Relaxed point defects in GeSb2S4 (R-3m)

Each is one defect in a periodic cell, named by the atoms that it adds and removes. Nearby atoms may have rearranged, and its site needn't be the most stable one. Unless it was free, the lattice is the bulk crystal's, which may come from another functional.

Ge in place of one Sb atom (Ge8S28Sb13, charge +1), relaxed in r2SCAN+rVV10:
49
Lattice="-9.6655 -3.3482 0 -7.7324 6.6964 0 -1.9331 -1.1161 -12.4063" pbc="T T T"
Ge -9.527 -1.167 -12.354
Ge -5.924 -1.052 -12.372
Ge -11.49 2.197 -12.239
S -9.618 -3.343 -10.991
S -7.744 -0.14 -11.01
S -11.595 0.174 -10.865
S -9.875 3.476 -10.772
S -4.012 -0.209 -10.69
S -15.289 -0.026 -10.703
S -13.496 3.326 -10.609
Sb -13.489 1.097 -9.155
Ge -11.524 4.46 -9.24
Sb -7.598 -2.336 -8.961
Sb -5.675 1.013 -9.018
Sb -11.587 -2.218 -8.927
Sb -9.638 1.225 -8.874
Sb -7.692 4.412 -8.931
S -5.54 -1.38 -7.784
S -11.446 2.561 -7.777
S -9.841 5.499 -7.793
S -13.53 -1.34 -7.578
S -15.543 2.211 -7.559
S -9.872 -1.035 -7.514
S -7.767 2.347 -7.459
S -7.641 -0.061 -4.959
S -9.726 -3.269 -4.852
S -5.688 3.219 -4.913
S -13.571 3.275 -4.852
S -3.974 -0.13 -4.816
S -11.586 0.277 -4.848
S -9.724 3.453 -4.724
Sb -5.821 1.072 -3.556
Sb -7.744 -2.181 -3.535
Sb -13.558 1.092 -3.497
Sb -11.623 4.505 -3.358
Sb -11.523 -2.254 -3.317
Sb -9.794 1.173 -3.335
Sb -7.799 4.506 -3.316
S -9.604 5.662 -1.79
S -9.804 -1.168 -1.645
S -11.54 2.054 -1.558
S -5.889 -1.173 -1.475
S -3.94 2.223 -1.36
S -15.507 2.26 -1.407
S -7.699 2.448 -1.404
Ge -11.601 0.044 -0.086
Ge -5.794 3.296 -0.071
Ge -13.686 3.385 -0.057
Ge -17.271 3.382 -0.004

Sb in place of one Ge atom (Ge15S64Sb33, charge +1), relaxed in r2SCAN+rVV10:
112
Lattice="7.7324 -4.4643 -12.4063 0 8.9286 -12.4063 7.7324 4.4643 12.4063" pbc="T T T"
S 7.724 4.459 -19.971
S 7.737 2.24 -17.236
S 5.804 5.589 -17.234
S 9.665 5.587 -17.237
Sb 7.743 0.013 -15.809
Sb 5.802 3.341 -15.768
Sb 9.679 3.342 -15.78
Sb 3.888 6.686 -15.808
Sb 7.741 6.7 -15.776
Sb 11.596 6.687 -15.808
S 7.722 -2.201 -13.965
S 1.948 7.803 -13.965
S 13.502 7.806 -13.966
S 5.792 1.128 -13.946
S 9.659 1.125 -13.946
S 3.866 4.467 -13.946
S 7.724 4.47 -13.943
S 11.591 4.468 -13.945
S 5.797 7.815 -13.946
S 9.656 7.817 -13.945
Ge 5.774 -1.075 -12.401
Ge 9.688 -1.066 -12.406
Ge 3.865 2.234 -12.406
Ge 7.729 2.238 -12.4
Ge 11.597 2.233 -12.405
Ge 13.5 5.535 -12.412
Ge 5.8 5.58 -12.402
Ge 9.659 5.58 -12.397
S 7.733 0.005 -10.863
S 5.799 3.345 -10.862
S 9.669 3.347 -10.86
S 3.874 6.691 -10.862
S 7.736 6.697 -10.86
S 11.592 6.691 -10.864
Sb 7.718 -2.216 -8.997
Sb 5.785 1.131 -9.031
Sb 9.649 1.128 -9.032
Sb 3.857 4.469 -9.034
Sb 7.716 4.471 -9.029
Sb 11.575 4.469 -9.034
Sb 1.928 7.811 -8.999
Sb 5.79 7.816 -9.032
Sb 9.643 7.813 -9.034
Sb 13.507 7.812 -8.993
S 5.788 -1.119 -7.569
S 9.663 -1.118 -7.568
S 3.856 2.226 -7.584
S 7.724 2.227 -7.582
S 11.593 2.226 -7.584
S 1.926 5.569 -7.57
S 5.789 5.577 -7.582
S 9.657 5.576 -7.582
S 13.522 5.573 -7.568
S 3.864 8.927 -7.57
S 7.725 8.928 -7.584
S 11.59 8.923 -7.569
S 3.872 0.008 -4.836
S 7.734 0.005 -4.82
S 11.597 0.007 -4.835
S 1.936 3.36 -4.835
S 5.802 3.356 -4.822
S 9.67 3.356 -4.821
S 13.534 3.362 -4.835
S 3.866 6.706 -4.821
S 7.735 6.706 -4.822
S 11.603 6.706 -4.819
S 5.799 10.051 -4.835
S 9.673 10.05 -4.836
Sb 1.951 1.119 -3.409
Sb 5.814 1.118 -3.371
Sb 9.668 1.119 -3.37
Sb 13.53 1.121 -3.407
Sb 3.884 4.464 -3.372
Sb 7.742 4.462 -3.374
Sb 11.602 4.464 -3.37
Sb 5.811 7.803 -3.371
Sb 9.675 7.802 -3.372
Sb 7.743 11.149 -3.408
S 3.865 2.242 -1.541
S 7.726 2.236 -1.544
S 11.584 2.241 -1.542
S 5.791 5.586 -1.543
S 9.661 5.587 -1.543
S 7.724 8.927 -1.54
Sb 0 0.003 0
Ge 3.916 0.006 0.002
Ge 7.73 0.001 0.001
Ge 11.541 -0.001 0
Ge 5.801 3.352 -0.006
Ge 9.659 3.351 -0.003
Ge 7.729 6.694 -0.005
Ge 9.68 10.007 0.008
S 5.805 1.115 1.541
S 9.662 1.117 1.541
S 3.87 4.466 1.541
S 7.735 4.463 1.539
S 11.596 4.463 1.542
S 5.8 7.806 1.541
S 9.666 7.808 1.542
S 1.958 1.123 1.56
S 13.512 1.134 1.563
S 7.744 11.13 1.562
Sb 3.864 2.246 3.405
Sb 7.718 2.234 3.372
Sb 11.573 2.246 3.403
Sb 5.779 5.59 3.371
Sb 9.655 5.59 3.369
Sb 7.716 8.921 3.404
S 5.793 3.344 4.833
S 9.655 3.345 4.831
S 7.725 6.69 4.832
S 7.734 4.473 7.566
